Relaxed surfaces of Sc5S2Se6 (P21)

Miller indices refer to the conventional cell with roughly a = 10.8 Å, b = 10.8 Å, c = 12.1 Å, beta = 116.6°. A slab's termination, or an adsorbate's site, needn't be the most stable one. Unless it was free, the lattice is the bulk crystal's, which may come from another functional.

A (010) slab with OH added as an adsorbate (HOS8Sc20Se24), relaxed in RPBE with the first 26 atoms held:
54
Lattice="11.012 0 0 -5.4724 10.9339 0 0 0 23.4913" pbc="T T F"
S 5.824 8.217 5.166
Se 6.891 3.968 5.776
Se 4.099 6.851 5.843
Se 4.194 1.386 6.338
Se 9.607 1.374 6.305
Se 1.452 9.585 6.291
Se 1.397 4.289 6.354
Sc 6.839 1.296 6.5
Sc 4.068 3.957 6.495
Sc -1.249 4.118 6.509
S -1.619 6.589 6.465
Sc 4.009 9.583 6.525
Sc 6.923 6.462 6.647
Se 4.106 4.065 9.047
Sc -1.362 6.867 9.019
S 4.022 9.686 8.953
Se 6.856 1.285 9.077
Se 1.383 1.446 9.147
Sc 4.103 1.412 9.099
Se -1.336 4.097 9.121
Sc 1.448 4.209 9.105
Se 6.971 6.852 9.147
Sc 1.52 9.474 9.08
Se -1.263 9.593 9.149
Sc 9.627 1.245 9.202
S 1.252 6.852 9.277
S 9.739 1.479 11.705
Se 4.065 1.383 11.827
S 6.987 4.227 11.842
Se -1.403 6.819 11.814
Sc 6.774 6.756 11.779
Sc 1.266 1.402 11.913
Se 1.236 4.11 11.879
Se 4.12 6.722 11.931
Sc 1.456 6.792 11.916
Se -4.106 9.545 11.87
Se 1.415 9.508 11.897
Sc -1.332 9.587 11.874
Sc -1.496 3.968 12.06
O -1.951 3.953 14.091
Sc 6.958 4.188 14.259
Sc -4.205 9.64 14.447
S 1.542 1.219 14.519
Se 7.071 1.301 14.471
Sc 4.061 1.495 14.461
Sc 4.134 6.557 14.513
Se 6.887 6.819 14.599
Sc 1.68 9.423 14.551
Se -1.419 9.588 14.608
H -1.296 3.643 14.737
Se 1.472 6.819 14.651
S 4.57 3.976 15.048
Se 4.238 9.204 15.258
Se 5.998 0.439 16.381
